Relaxed crystal structures

SrGdMnO4 (I4mm), relaxed in r2SCAN+U+rVV10:
{"group": "I4mm", "cell": {"a": 3.767, "c": 12.565}, "sites": [["Mn", "2a", 0, 0, 0], ["Sr", "2a", 0, 0, 0.3564], ["Gd", "2a", 0, 0, 0.6435], ["O", "4b", 0, 0.5, 0.0111], ["O", "2a", 0, 0, 0.1689], ["O", "2a", 0, 0, 0.8213]]}

SrMn2O4 (Ama2), relaxed in r2SCAN+U:
{"group": "Ama2", "cell": {"a": 9.829, "b": 10.303, "c": 3.27}, "sites": [["Sr", "4b", 0.25, 0.4037, 0.04], ["Mn", "8c", 0.069, 0.1447, 0.0479], ["O", "4a", 0, 0, 0.3792], ["O", "4b", 0.25, 0.0802, 0.0305], ["O", "8c", 0.1022, 0.2691, 0.5796]]}
